Relaxed point defects in Ag2SnSe3 (Cc)

Each is one defect in a periodic cell, named by the atoms that it adds and removes. Nearby atoms may have rearranged, and its site needn't be the most stable one. Unless it was free, the lattice is the bulk crystal's, which may come from another functional.

Ag in place of one Se atom (Ag49Se71Sn24, charge -1), loosely relaxed in r2SCAN+rVV10:
144
Lattice="11.0062 -6.3628 0.1122 11.0062 6.3628 0.1122 -2.5255 0 27.3793" pbc="T T T"
Sn 3.487 -1.006 0.239
Sn 10.827 -1.066 0.26
Sn 18.152 -1.088 0.425
Ag 7.306 -3.101 0.72
Se 2.154 1.071 0.685
Se 9.549 1.065 0.654
Se 16.892 1.074 0.677
Ag 14.712 -3.189 0.816
Ag 11.152 3.101 0.852
Se 5.969 -0.855 1.093
Se 13.321 -0.906 1.063
Se 9.861 -3.183 1.204
Se 9.66 5.347 1.172
Se 6.229 3.157 1.325
Se 13.66 3.232 1.418
Ag 2.623 1.51 3.157
Ag 9.763 1.457 3.187
Ag 17.175 1.636 3.17
Sn 5.974 -0.658 3.738
Sn 13.361 -0.574 3.692
Ag 9.78 -2.679 3.833
Sn 9.607 5.679 3.794
Ag 5.804 3.53 4.017
Ag 13.296 3.782 4.067
Se 15.809 -0.428 4.281
Se 8.438 -4.901 4.375
Se 12.337 -2.801 4.405
Se 8.413 -0.559 4.369
Se 12.07 1.451 4.445
Se 4.869 -2.906 4.543
Se 0.99 -0.352 4.548
Se 8.515 3.414 4.566
Se 4.697 1.276 4.697
Ag 15.93 -1.286 6.703
Ag 12.266 4.534 6.751
Ag 8.587 -0.943 6.947
Ag 19.153 0.944 6.969
Ag 12.575 1.237 7.022
Sn 11.949 -3.119 7.08
Sn 5.042 -2.954 7.218
Sn 8.583 3.32 7.227
Ag 11.087 -5.677 7.344
Ag 4.58 1.096 7.398
Se 11.048 -0.804 7.723
Se 7.466 -3.103 7.867
Se 14.437 -3.003 7.878
Se 3.45 -1.138 7.957
Se 14.982 1.109 7.999
Se 7.238 1.195 7.953
Se 18.19 -1.085 8.086
Se 10.881 2.981 8.177
Sn 10.947 -5.612 10.119
Ag 10.49 -1.324 10.193
Ag 7.696 -3.067 10.5
Ag 14.658 -3.053 10.48
Sn 7.219 1.199 10.586
Sn 14.567 1.16 10.623
Ag 3.523 -1.097 10.651
Ag 18.015 -1.111 10.737
Ag 11.018 3.283 10.837
Se 6.137 -1.039 10.98
Se 13.207 -0.912 10.988
Se 2.373 1.142 11.281
Se 9.562 5.321 11.319
Se 10.009 -3.537 11.377
Se 9.716 0.995 11.394
Se 17.076 1.256 11.479
Se 5.951 3.106 11.604
Se 13.429 3.131 11.675
Ag 13.06 -1.253 13.496
Ag 5.65 -1.125 13.492
Sn 2.136 1.023 13.843
Ag 9.216 5.205 13.86
Ag 9.901 -3.226 13.996
Sn 9.441 0.936 14.016
Sn 16.796 1.108 14.087
Se 0.89 -1.127 14.272
Ag 6.122 3.179 14.3
Se 8.253 -1.236 14.434
Ag 13.336 3.046 14.4
Se 15.591 -1.067 14.467
Se 8.277 -5.276 14.824
Se 11.941 0.835 14.84
Se 4.628 0.973 14.767
Se 4.833 -3.138 14.949
Se 12.279 -3.213 15.015
Se 8.565 3.045 15.1
Ag 1.357 -1.602 16.716
Ag 8.712 -1.582 16.904
Ag 16.012 -1.574 16.932
Sn 8.278 -5.613 17.429
Sn 4.611 0.727 17.374
Sn 11.957 0.719 17.466
Ag 4.49 -3.481 17.626
Ag 11.808 -3.494 17.666
Se -0.251 0.486 17.722
Ag 8.163 2.802 17.771
Se 7.057 0.443 17.92
Se 14.432 0.512 17.922
Se 7.17 -3.359 18.237
Se 10.866 2.999 18.246
Se 14.521 -3.361 18.283
Se 3.345 -1.226 18.315
Se 18.069 -1.25 18.456
Se 10.737 -1.242 18.451
Ag 11.081 -5.098 20.219
Ag 7.339 1.325 20.286
Ag 14.706 1.299 20.314
Sn 3.72 3.052 20.81
Sn 7.36 -3.345 20.865
Sn 11.052 3.038 20.884
Ag 3.756 -0.927 20.951
Ag 11.072 -0.976 21.112
Ag 18.427 -0.922 21.095
Se 9.792 -3.253 21.525
Se 6.303 -1.052 21.608
Se 2.272 1.129 21.553
Se 9.608 1.119 21.637
Se 6.121 3.2 21.57
Se 13.465 3.182 21.59
Se 9.969 5.319 21.643
Se 13.633 -1.036 21.707
Se 16.923 1.108 21.743
Ag 10.028 -3.317 24.113
Sn 6.015 -1.216 24.218
Ag 2.053 1.138 24.176
Ag 6.362 2.927 24.168
Ag 13.689 2.977 24.175
Sn 13.379 -1.169 24.33
Ag 9.387 1.179 24.253
Sn 9.699 5.185 24.265
Ag 16.836 1.053 24.392
Se 4.749 0.926 24.6
Se 8.502 -5.373 24.7
Se 12.097 0.971 24.686
Se 1.203 -1.217 24.998
Se 8.531 -1.196 25.022
Se 15.889 -1.274 25.184
Se 4.882 -3.148 25.344
Se 12.209 -3.091 25.449
Se 8.557 3.293 25.461
Ag 4.44 1.244 27.103
Ag 8.027 -5.27 27.205
Ag 11.739 1.251 27.205

Ag in place of one Se atom (Ag49Se71Sn24, charge -3), relaxed in r2SCAN+rVV10:
144
Lattice="11.0062 -6.3628 0.1122 11.0062 6.3628 0.1122 -2.5255 0 27.3793" pbc="T T T"
Sn 10.749 -1.002 0.335
Sn 17.971 -1.009 0.271
Sn 3.417 -1.002 0.384
Ag 7.282 -3.162 0.691
Se 9.562 1.173 0.744
Ag 14.48 -3.258 0.836
Se 16.715 1.131 0.783
Se 1.989 0.996 0.92
Ag 10.999 3.351 0.941
Se 9.361 5.422 0.93
Se 9.829 -3.19 1.145
Se 5.941 -0.893 1.131
Se 13.255 -0.88 1.082
Se 6.011 3.256 1.23
Se 13.509 3.289 1.58
Ag 17.818 1.29 3.105
Ag 9.645 1.423 3.331
Ag 2.876 1.521 3.288
Sn 10.447 5.404 3.602
Sn 13.409 -0.57 3.731
Ag 9.796 -3.047 3.833
Sn 6.125 -0.74 3.788
Ag 17.063 -2.583 4.012
Se 8.578 -0.803 4.308
Se 15.855 -0.289 4.34
Se 12.395 -2.817 4.404
Se 12.092 1.458 4.422
Ag 13.451 3.739 4.396
Se 5.104 -3.045 4.516
Se 19.88 0.998 4.552
Se 5.078 1.383 4.645
Se 8.628 3.485 4.599
Se 1.546 -0.245 5.107
Ag 16 -1.46 6.629
Ag 8.554 -0.652 6.932
Ag 3.839 0.858 6.934
Ag 12.723 1.266 6.966
Ag 12.256 4.286 6.985
Sn 11.883 -3.059 7.077
Ag 19.511 0.944 7.09
Sn 5.195 -3.025 7.169
Sn 8.542 3.28 7.16
Ag 11.43 -5.719 7.473
Se 7.653 -3.057 7.706
Se 11.058 -0.698 7.68
Se 14.417 -3.092 7.819
Se 7.031 1.265 7.909
Se 18.239 -1.06 8.04
Se 15.111 1.033 7.979
Se 3.575 -1.367 8.136
Se 10.757 2.721 8.224
Sn 11.019 -5.553 10.156
Ag 10.632 -1.262 10.156
Ag 7.768 -3.29 10.267
Ag 14.801 -3.049 10.381
Sn 7.264 1.138 10.5
Ag 17.989 -1.209 10.646
Sn 14.601 1.178 10.564
Ag 11.036 3.421 10.756
Ag 3.757 -1.08 10.851
Se 6.351 -1.147 11.026
Se 13.306 -0.936 10.971
Se 2.469 1.142 11.295
Se 9.547 5.413 11.313
Se 10.067 -3.456 11.36
Se 9.774 1.054 11.37
Se 17.112 1.208 11.447
Se 6.008 3.015 11.61
Se 13.443 3.136 11.635
Ag 13.038 -1.248 13.475
Ag 5.664 -1.123 13.489
Sn 2.176 1.029 13.843
Ag 9.235 5.175 13.844
Ag 9.912 -3.253 13.974
Sn 9.453 0.926 13.961
Sn 16.82 1.104 14.046
Se 0.913 -1.111 14.286
Ag 13.367 3.061 14.34
Ag 6.15 3.185 14.302
Se 8.279 -1.24 14.44
Se 15.602 -1.071 14.419
Se 8.294 -5.297 14.814
Se 11.957 0.856 14.804
Se 4.659 0.966 14.791
Se 4.855 -3.153 14.938
Se 12.296 -3.213 15.012
Se 8.593 3.02 15.099
Ag 1.386 -1.607 16.721
Ag 8.686 -1.564 16.914
Ag 16.015 -1.568 16.881
Sn 8.264 -5.598 17.423
Sn 4.608 0.732 17.396
Sn 11.956 0.717 17.428
Ag 4.437 -3.447 17.601
Ag 11.837 -3.522 17.661
Se -0.267 0.482 17.721
Ag 8.169 2.817 17.774
Se 7.054 0.46 17.947
Se 14.427 0.519 17.899
Se 7.135 -3.347 18.218
Se 10.875 2.993 18.235
Se 14.531 -3.349 18.288
Se 10.752 -1.257 18.402
Se 3.333 -1.205 18.364
Se 18.053 -1.243 18.446
Ag 11.058 -5.116 20.227
Ag 14.703 1.28 20.303
Ag 7.227 1.398 20.292
Sn 3.645 3.091 20.827
Sn 7.297 -3.308 20.855
Sn 11.026 3.049 20.882
Ag 3.675 -0.954 21.031
Ag 10.893 -0.926 21.066
Ag 18.396 -0.912 21.093
Se 9.735 -3.246 21.48
Se 6.246 -1.022 21.635
Se 13.479 -1.015 21.62
Se 2.234 1.147 21.585
Se 9.515 1.18 21.624
Se 13.43 3.128 21.628
Se 6.035 3.245 21.62
Se 9.947 5.315 21.649
Se 16.901 1.126 21.747
Ag 9.924 -3.185 24.069
Ag 2.029 1.214 24.226
Ag 6.313 2.966 24.237
Ag 13.514 3.109 24.249
Sn 5.936 -1.173 24.261
Sn 13.209 -1.105 24.258
Ag 9.319 1.205 24.25
Sn 9.665 5.2 24.295
Ag 16.847 1.059 24.437
Se 8.5 -5.329 24.621
Se 4.696 0.97 24.718
Se 11.991 1.045 24.764
Se 15.689 -1.222 25.021
Se 1.135 -1.115 25.105
Se 8.435 -1.134 25.06
Se 4.796 -3.143 25.31
Se 12.086 -3.026 25.433
Se 8.524 3.311 25.488
Ag 7.928 -5.278 27.111
Ag 4.462 1.254 27.273
Ag 11.587 1.368 27.303

Ag in place of one Sn atom (Ag49Se72Sn23, charge -3), loosely relaxed in r2SCAN+rVV10:
144
Lattice="11.0062 -6.3628 0.1122 11.0062 6.3628 0.1122 -2.5255 0 27.3793" pbc="T T T"
Sn 3.424 -1.126 0.224
Sn 10.764 -1.131 0.284
Sn 18.122 -1.112 0.381
Se 2.185 1.033 0.604
Se 9.525 1.036 0.631
Ag 7.358 -3.181 0.702
Se 16.864 1.041 0.723
Ag 14.744 -3.226 0.797
Ag 11.04 3.163 0.823
Se 5.905 -0.967 1.074
Se 13.237 -1.025 1.16
Se 9.586 5.388 1.151
Se 9.863 -3.238 1.341
Se 6.243 3.121 1.307
Se 13.561 3.123 1.402
Ag 2.61 1.526 3.081
Ag 9.929 1.504 3.118
Ag 17.313 1.543 3.194
Sn 5.891 -0.757 3.717
Sn 13.229 -0.767 3.794
Sn 9.564 5.595 3.792
Ag 5.819 3.436 4.026
Ag 9.456 -2.94 4.056
Se 8.374 -0.559 4.128
Se 1.036 -0.546 4.093
Se 15.717 -0.549 4.142
Ag 13.124 3.448 4.122
Se 12.141 -3.022 4.568
Se 8.504 3.317 4.561
Se 15.822 3.341 4.591
Se 4.638 1.198 4.672
Se 11.96 1.193 4.717
Se 19.292 1.187 4.826
Ag 8.727 -1.232 6.556
Ag 16.01 -1.24 6.565
Ag 12.303 5.143 6.653
Sn 4.985 -3.033 7.148
Sn 12.309 -3.045 7.236
Sn 8.67 3.312 7.233
Ag 4.963 0.978 7.382
Ag 12.338 0.982 7.417
Ag 19.618 0.98 7.547
Se 7.405 -3.079 7.845
Se 11.191 -5.279 7.949
Se 14.739 -3.086 7.88
Se 3.544 -1.124 7.925
Se 7.548 1.052 7.94
Se 11.085 3.244 7.948
Se 10.903 -1.107 8.004
Se 18.198 -1.135 8.023
Se 14.919 1.059 7.953
Ag 14.686 -3.286 10.497
Ag 7.489 -2.954 10.462
Sn 11.034 -5.126 10.637
Ag 3.237 -1.083 10.557
Sn 7.251 1.174 10.583
Sn 14.627 1.192 10.623
Ag 11.328 3.522 10.588
Ag 18.038 -1.112 10.69
Ag 10.806 -0.975 10.735
Se 9.67 5.494 10.941
Se 13.452 -1.001 11.001
Se 5.966 -0.927 11.051
Se 17.142 1.22 11.441
Se 9.767 1.342 11.388
Se 2.345 1.152 11.485
Se 9.766 -3.176 11.609
Se 6.017 3.122 11.554
Se 13.506 3.087 11.842
Ag 13.108 -1.211 13.513
Ag 9.309 5.188 13.487
Ag 5.644 -0.62 13.609
Sn 9.491 1.155 14.019
Sn 16.904 1.06 14.07
Ag 1.429 0.998 14.186
Se 11.838 4.919 14.205
Se 8.225 -0.994 14.348
Ag 5.882 2.798 14.266
Ag 9.802 -3.085 14.376
Se 15.689 -1.103 14.424
Se 8.413 -5.36 14.747
Ag 13.648 3.153 14.66
Se 5.181 -3.038 14.812
Se 11.971 0.955 14.835
Se 4.178 1.017 14.878
Se 8.357 3.212 14.91
Se 12.219 -2.986 15.102
Ag 1.55 -1.321 16.478
Ag 8.731 -1.561 16.808
Ag 15.92 -1.593 16.927
Ag 4.325 -3.406 17.306
Sn 4.709 0.754 17.329
Sn 8.346 -5.628 17.351
Sn 11.935 0.794 17.443
Ag 11.708 -3.379 17.622
Ag 8.35 2.81 17.576
Se -0.193 0.53 17.749
Se 7.163 0.511 17.931
Se 14.424 0.556 17.857
Se 7.17 -3.369 18.125
Se 3.488 2.981 18.189
Se 10.969 3.135 18.235
Se 18.114 -1.279 18.318
Se 3.396 -1.181 18.296
Se 10.682 -1.117 18.475
Ag 11.074 -4.964 20.205
Ag 14.736 1.366 20.221
Ag 7.283 1.336 20.312
Sn 7.377 -3.32 20.744
Sn 3.722 3.051 20.784
Ag 3.675 -0.952 20.921
Ag 18.465 -0.913 20.903
Sn 11.026 3.03 20.852
Ag 11.089 -0.874 21.101
Se 9.774 -3.163 21.533
Se 6.253 -1.062 21.566
Se 2.263 1.147 21.569
Se 16.959 1.11 21.632
Se 13.435 3.134 21.609
Se 6.117 3.261 21.564
Se 9.972 5.333 21.621
Se 13.639 -1.028 21.691
Se 9.566 1.155 21.679
Ag 9.983 -3.443 24.107
Ag 6.354 2.882 24.132
Sn 5.998 -1.257 24.168
Ag 2.046 1.077 24.188
Ag 13.648 2.929 24.186
Sn 9.657 5.143 24.22
Sn 13.345 -1.219 24.286
Ag 16.726 1.041 24.254
Ag 9.393 1.084 24.307
Se 4.747 0.888 24.615
Se 8.403 -5.446 24.688
Se 12.086 0.911 24.764
Se 1.159 -1.273 24.988
Se 8.502 -1.285 25.051
Se 15.852 -1.294 25.146
Se 4.868 -3.179 25.333
Se 12.175 -3.135 25.425
Se 8.536 3.243 25.435
Ag 4.391 1.14 27.131
Ag 8.069 -5.229 27.209
Ag 11.712 1.1 27.287

Ag in place of one Sn atom (Ag49Se72Sn23, charge -2, atomic moments summing to 0.7 μB), relaxed in r2SCAN+rVV10:
144
Lattice="11.0062 -6.3628 0.1122 11.0062 6.3628 0.1122 -2.5255 0 27.3793" pbc="T T T"
Sn 3.42 -1.13 0.224
Sn 10.757 -1.136 0.289
Sn 18.111 -1.123 0.378
Se 2.183 1.029 0.582
Se 9.528 1.033 0.625
Ag 7.369 -3.188 0.716
Se 16.865 1.036 0.707
Ag 14.736 -3.223 0.798
Ag 11.054 3.152 0.828
Se 5.903 -0.982 1.066
Se 9.581 5.37 1.131
Se 13.235 -1.019 1.152
Se 9.877 -3.252 1.332
Se 6.237 3.11 1.299
Se 13.573 3.111 1.393
Ag 2.597 1.531 3.061
Ag 9.901 1.517 3.114
Ag 17.29 1.541 3.178
Sn 5.887 -0.754 3.702
Sn 13.221 -0.759 3.786
Sn 9.559 5.597 3.767
Ag 9.466 -2.941 4.039
Ag 5.79 3.437 3.991
Se 8.369 -0.565 4.103
Se 1.03 -0.549 4.067
Ag 13.118 3.441 4.091
Se 15.705 -0.543 4.15
Se 8.484 3.326 4.534
Se 12.142 -3.023 4.557
Se 4.627 1.194 4.649
Se 15.815 3.343 4.57
Se 11.943 1.195 4.697
Se 19.287 1.189 4.787
Ag 8.719 -1.254 6.522
Ag 16.011 -1.271 6.566
Ag 12.327 5.126 6.614
Sn 4.988 -3.014 7.119
Sn 12.319 -3.043 7.225
Sn 8.672 3.307 7.202
Ag 4.986 0.983 7.347
Ag 12.345 0.975 7.378
Ag 19.632 0.98 7.489
Se 7.403 -3.087 7.82
Se 11.194 -5.28 7.943
Se 14.742 -3.099 7.897
Se 3.549 -1.112 7.899
Se 7.561 1.049 7.931
Se 14.927 1.069 7.926
Se 11.086 3.239 7.913
Se 10.897 -1.104 7.962
Se 18.214 -1.132 7.997
Ag 7.494 -2.937 10.427
Ag 14.675 -3.237 10.546
Ag 11.268 3.505 10.547
Sn 11.01 -5.123 10.618
Ag 3.284 -1.055 10.556
Sn 7.238 1.204 10.571
Sn 14.628 1.218 10.577
Ag 18.02 -1.092 10.655
Ag 10.728 -0.998 10.655
Se 13.404 -0.953 10.926
Se 9.649 5.495 10.973
Se 5.975 -0.909 11.053
Se 17.131 1.248 11.427
Se 9.748 1.332 11.399
Se 2.33 1.171 11.482
Se 9.755 -3.181 11.63
Se 6.02 3.151 11.577
Se 13.483 3.109 11.77
Ag 13.182 -1.147 13.435
Ag 9.398 5.212 13.538
Ag 5.673 -0.749 13.63
Sn 9.472 1.127 14.023
Se 0.938 -1.263 14.064
Sn 16.904 1.115 14.065
Ag 1.651 1.123 14.207
Se 8.259 -1.057 14.343
Ag 5.971 2.979 14.333
Ag 9.92 -3.138 14.401
Se 15.682 -1.039 14.46
Ag 13.494 3.078 14.603
Se 8.407 -5.338 14.779
Se 5.036 -3.054 14.846
Se 4.323 1.063 14.84
Se 11.944 0.909 14.857
Se 8.471 3.233 14.976
Se 12.347 -2.894 15.102
Ag 1.473 -1.431 16.507
Ag 8.672 -1.551 16.811
Ag 15.912 -1.578 16.957
Sn 4.653 0.764 17.336
Sn 8.35 -5.631 17.393
Ag 4.369 -3.419 17.406
Sn 11.916 0.764 17.471
Ag 11.732 -3.366 17.616
Se -0.177 0.521 17.722
Ag 8.279 2.804 17.662
Se 7.1 0.497 17.949
Se 14.399 0.549 17.892
Se 7.177 -3.38 18.167
Se 10.929 3.1 18.248
Se 14.481 -3.368 18.325
Se 3.355 -1.184 18.287
Se 18.094 -1.261 18.371
Se 10.635 -1.147 18.481
Ag 11.076 -5.055 20.222
Ag 7.3 1.323 20.336
Ag 14.732 1.334 20.264
Sn 7.37 -3.335 20.788
Sn 3.717 3.033 20.813
Ag 3.692 -0.968 20.931
Sn 11.024 3.031 20.871
Ag 18.444 -0.919 20.977
Ag 11.097 -0.929 21.111
Se 9.783 -3.218 21.526
Se 6.261 -1.07 21.591
Se 2.267 1.12 21.586
Se 13.438 3.137 21.605
Se 6.115 3.241 21.581
Se 9.965 5.328 21.635
Se 13.64 -1.044 21.708
Se 9.585 1.129 21.676
Se 16.944 1.108 21.68
Ag 9.99 -3.424 24.103
Ag 6.37 2.89 24.145
Sn 5.988 -1.251 24.196
Ag 2.054 1.065 24.212
Ag 13.651 2.928 24.181
Sn 9.659 5.145 24.237
Sn 13.334 -1.223 24.302
Ag 16.735 1.041 24.305
Ag 9.377 1.09 24.301
Se 4.748 0.899 24.625
Se 8.412 -5.438 24.682
Se 12.075 0.912 24.745
Se 1.158 -1.282 24.992
Se 8.495 -1.282 25.053
Se 15.843 -1.301 25.149
Se 4.852 -3.175 25.349
Se 12.17 -3.142 25.433
Se 8.541 3.245 25.451
Ag 4.39 1.122 27.141
Ag 8.059 -5.249 27.2
Ag 11.721 1.1 27.265

Sn in place of one Se atom (Ag48Se71Sn25, charge -2), relaxed in r2SCAN+rVV10:
144
Lattice="11.0062 -6.3628 0.1122 11.0062 6.3628 0.1122 -2.5255 0 27.3793" pbc="T T T"
Ag 10.792 -5.027 0.221
Ag 7.442 -3.628 0.355
Sn 10.573 -0.914 0.366
Sn 13.647 -3.916 0.9
Sn 3.375 -0.973 0.897
Se 13.139 -0.569 0.852
Se 17.389 0.38 0.917
Se 9.405 1.265 0.864
Ag 11.385 2.954 1.028
Se 6.063 -1.4 1.135
Se 5.329 2.73 1.069
Se 13.938 2.863 1.214
Se 10.255 5.375 1.255
Se 9.751 -3.043 1.443
Ag 17.524 1.44 3.315
Sn 13.557 -0.966 3.419
Ag 2.849 0.329 3.357
Ag 9.941 1.237 3.411
Se 12.939 -3.467 3.513
Ag 6.001 3.446 3.547
Sn 6.346 -1.098 3.722
Ag 12.935 2.883 3.675
Sn 9.924 5.494 3.766
Ag 10.334 -3.119 4.248
Se 15.927 -0.622 4.214
Se 5.158 1.017 4.405
Se 8.531 3.312 4.396
Se 8.75 -0.971 4.462
Se 8.729 -5.179 4.578
Se 15.868 3.219 4.568
Se 12.123 0.643 4.728
Se 12.229 5.171 4.768
Ag 15.521 -1.536 6.551
Sn 11.628 -3.052 6.817
Ag 4.287 0.756 6.801
Sn 4.925 -3.081 7.091
Ag 8.535 -0.717 7.067
Sn 8.411 3.284 7.06
Ag 12.549 0.325 7.341
Ag 19.341 0.87 7.323
Ag 11.847 4.989 7.456
Se 14.145 -3.361 7.607
Se 7.372 -3.085 7.646
Se 10.774 2.64 7.653
Se 17.921 -1.182 7.881
Se 6.97 1.229 7.861
Se 3.422 -1.29 8.023
Se 14.967 0.97 8.043
Se 10.863 -5.354 8.094
Se 10.729 -1.167 8.373
Ag 14.861 -3.118 10.036
Ag 11.177 3.519 10.029
Ag 7.568 -3.108 10.188
Ag 18.04 -1.031 10.53
Sn 7.211 1.237 10.473
Sn 10.785 -5.214 10.639
Sn 14.551 1.225 10.619
Ag 3.485 -0.983 10.737
Se 6.121 -0.983 10.95
Ag 10.848 -1.042 11.05
Se 13.506 -1.018 11.057
Se 9.614 5.326 11.137
Se 2.326 1.326 11.295
Se 9.712 1.372 11.386
Se 17.056 1.287 11.477
Se 5.941 3.17 11.461
Se 13.27 3.176 11.562
Se 9.634 -3.265 11.734
Ag 5.542 -1.073 13.437
Ag 12.868 -1.046 13.521
Ag 9.176 5.235 13.646
Sn 2.094 1.157 13.9
Sn 9.389 1.167 13.976
Sn 16.758 1.141 14.087
Ag 6.027 3.28 14.137
Se 0.818 -0.975 14.312
Se 8.183 -1.02 14.293
Ag 13.335 3.25 14.265
Ag 9.745 -3.14 14.442
Se 15.495 -0.984 14.539
Se 4.583 1.057 14.739
Se 8.231 -5.313 14.869
Se 4.807 -3.082 14.923
Se 11.88 1.07 14.853
Se 12.247 -3.071 15.064
Se 8.438 3.226 15.083
Ag 8.69 -1.476 16.735
Ag 1.309 -1.458 16.751
Ag 16.031 -1.475 16.982
Sn 4.581 0.8 17.365
Sn 8.239 -5.575 17.489
Sn 11.923 0.857 17.489
Ag 4.542 -3.401 17.613
Ag 11.771 -3.406 17.724
Se -0.292 0.588 17.835
Se 7.058 0.558 17.765
Ag 8.161 2.945 17.77
Se 14.391 0.632 17.946
Se 7.206 -3.257 18.191
Se 14.488 -3.307 18.275
Se 3.347 -1.177 18.306
Se 10.84 3.124 18.318
Se 10.654 -1.127 18.372
Se 18.022 -1.166 18.591
Ag 7.404 1.25 20.167
Ag 14.617 1.529 20.329
Ag 11.012 -5.067 20.363
Sn 7.32 -3.245 20.842
Sn 3.668 3.065 20.803
Ag 3.663 -0.966 20.958
Ag 10.963 -1 21.038
Sn 10.993 3.146 20.986
Ag 18.335 -0.933 21.321
Se 13.582 -0.967 21.441
Se 6.103 3.102 21.461
Se 9.708 -3.216 21.637
Se 6.233 -0.972 21.598
Se 2.254 1.144 21.605
Se 9.579 1.151 21.634
Se 16.895 1.205 21.689
Se 13.369 3.238 21.818
Se 9.893 5.394 21.852
Sn 13.425 -0.94 24.058
Ag 6.391 3.053 24.057
Ag 9.797 -3.038 24.238
Sn 5.865 -1.125 24.225
Ag 9.015 1.411 24.155
Ag 2.229 1.202 24.26
Ag 17.064 1.152 24.353
Ag 13.159 3.249 24.527
Sn 9.738 5.338 24.522
Se 11.878 0.98 24.636
Se 15.87 -1.132 24.835
Se 4.814 1.069 24.833
Se 8.56 -5.203 25.046
Se 4.702 -3.162 25.111
Se 12.212 -2.89 25.112
Se 8.337 -0.999 25.109
Se 1.117 -0.9 25.444
Se 8.46 3.446 25.592
Ag 12.931 1.414 26.944
Ag 13.03 -1.432 27.285
Ag 4.261 0.816 27.357
Sn 16.108 -1.9 27.554

Sn in place of one Ag atom (Ag47Se72Sn25, charge +3), relaxed in r2SCAN+rVV10:
144
Lattice="11.0062 -6.3628 0.1122 11.0062 6.3628 0.1122 -2.5255 0 27.3793" pbc="T T T"
Sn 3.395 -1.125 0.24
Sn 10.746 -1.133 0.308
Sn 18.087 -1.15 0.382
Se 2.163 1.046 0.563
Se 9.476 1.015 0.647
Ag 7.337 -3.211 0.708
Se 16.848 1.019 0.71
Ag 14.668 -3.184 0.826
Ag 10.988 3.129 0.785
Se 5.882 -1.002 1.075
Se 9.559 5.364 1.127
Se 13.222 -0.975 1.166
Se 9.853 -3.27 1.304
Se 6.183 3.09 1.286
Se 13.511 3.097 1.347
Ag 2.539 1.535 3.042
Ag 9.859 1.514 3.119
Ag 17.208 1.526 3.181
Sn 5.856 -0.741 3.696
Sn 13.179 -0.737 3.79
Sn 9.529 5.61 3.751
Ag 5.722 3.488 3.933
Ag 9.404 -2.89 3.951
Ag 13.075 3.475 4.004
Se 0.999 -0.514 4.07
Se 8.331 -0.528 4.153
Se 15.657 -0.505 4.213
Se 8.418 3.346 4.514
Se 12.086 -3.016 4.564
Se 4.594 1.229 4.595
Se 15.768 3.351 4.586
Se 11.913 1.238 4.682
Se 19.262 1.231 4.737
Ag 8.673 -1.28 6.538
Ag 15.967 -1.27 6.6
Ag 12.305 5.124 6.58
Sn 4.948 -3.011 7.108
Sn 8.623 3.348 7.147
Sn 12.291 -3.02 7.201
Ag 5.009 0.929 7.22
Ag 12.277 0.979 7.321
Ag 19.619 0.992 7.364
Se 14.72 -3.164 7.847
Se 7.373 -3.113 7.838
Se 3.516 -1.09 7.874
Se 7.543 1.06 7.901
Se 11.039 3.255 7.856
Se 11.158 -5.28 7.978
Se 10.851 -1.101 7.981
Se 18.186 -1.085 7.994
Se 14.853 1.077 7.955
Ag 7.452 -2.993 10.427
Ag 15.002 -2.907 10.4
Ag 11.212 3.508 10.43
Ag 3.358 -1.067 10.5
Sn 7.257 1.234 10.499
Sn 14.546 1.272 10.548
Sn 10.982 -5.22 10.586
Ag 17.895 -1.104 10.586
Ag 10.76 -0.994 10.617
Se 6.016 -0.909 10.987
Se 13.403 -0.923 10.997
Se 9.586 5.475 11.012
Se 2.481 1.325 11.252
Se 9.773 1.334 11.342
Se 17.041 1.245 11.444
Se 9.766 -3.184 11.639
Se 6.111 3.132 11.689
Se 13.405 3.179 11.726
Ag 5.529 -1.225 13.456
Ag 13.016 -0.979 13.507
Ag 9.302 5.31 13.534
Sn 2.297 1.079 13.857
Sn 9.548 1.266 13.943
Sn 16.69 1.089 14.044
Se 0.906 -0.96 14.274
Se 8.171 -0.884 14.304
Sn 9.772 -3.104 14.392
Se 15.559 -1.113 14.436
Ag 6.164 3.195 14.42
Ag 13.406 3.257 14.452
Se 4.725 0.981 14.792
Se 8.158 -5.435 14.868
Se 11.977 1.027 14.865
Se 4.889 -3.144 15.03
Se 12.469 -3.082 14.99
Se 8.653 3.32 15.079
Ag 1.335 -1.523 16.74
Ag 8.575 -1.463 16.791
Ag 16.01 -1.522 16.918
Sn 4.636 0.714 17.43
Sn 11.963 0.742 17.516
Sn 8.297 -5.611 17.552
Ag 4.559 -3.52 17.741
Ag 11.943 -3.479 17.708
Se -0.216 0.556 17.732
Ag 8.271 2.896 17.76
Se 14.435 0.503 17.942
Se 7.125 0.563 17.856
Se 3.58 2.995 18.193
Se 7.227 -3.329 18.256
Se 3.38 -1.26 18.316
Se 10.695 -1.269 18.311
Se 10.921 3.027 18.283
Se 18.048 -1.247 18.491
Ag 11.108 -5.189 20.298
Ag 7.487 1.21 20.278
Ag 14.749 1.22 20.364
Sn 7.427 -3.35 20.92
Sn 3.734 2.982 20.853
Sn 11.093 3.012 20.941
Ag 3.775 -0.995 20.965
Ag 11.115 -1.042 20.989
Ag 7.395 5.35 21.032
Se 6.17 3.074 21.514
Se 9.861 -3.281 21.559
Se 6.319 -1.081 21.623
Se 9.696 1.039 21.647
Se 2.308 1.056 21.602
Se 13.512 3.118 21.622
Se 13.658 -1.097 21.68
Se 16.988 1.083 21.74
Se 9.96 5.268 21.657
Ag 6.395 2.951 24.089
Ag 10.021 -3.389 24.157
Sn 6.025 -1.228 24.242
Ag 13.661 2.928 24.215
Sn 13.359 -1.241 24.307
Ag 2.15 1.048 24.258
Ag 9.418 1.086 24.27
Sn 9.697 5.151 24.283
Ag 16.801 1.038 24.394
Se 4.81 0.946 24.64
Se 8.46 -5.418 24.678
Se 12.097 0.909 24.711
Se 1.19 -1.284 25.007
Se 8.528 -1.27 25.072
Se 15.865 -1.298 25.143
Se 4.871 -3.167 25.349
Se 12.216 -3.167 25.444
Se 8.554 3.216 25.417
Ag 4.358 1.102 27.144
Ag 8.054 -5.275 27.191
Ag 11.756 1.107 27.23
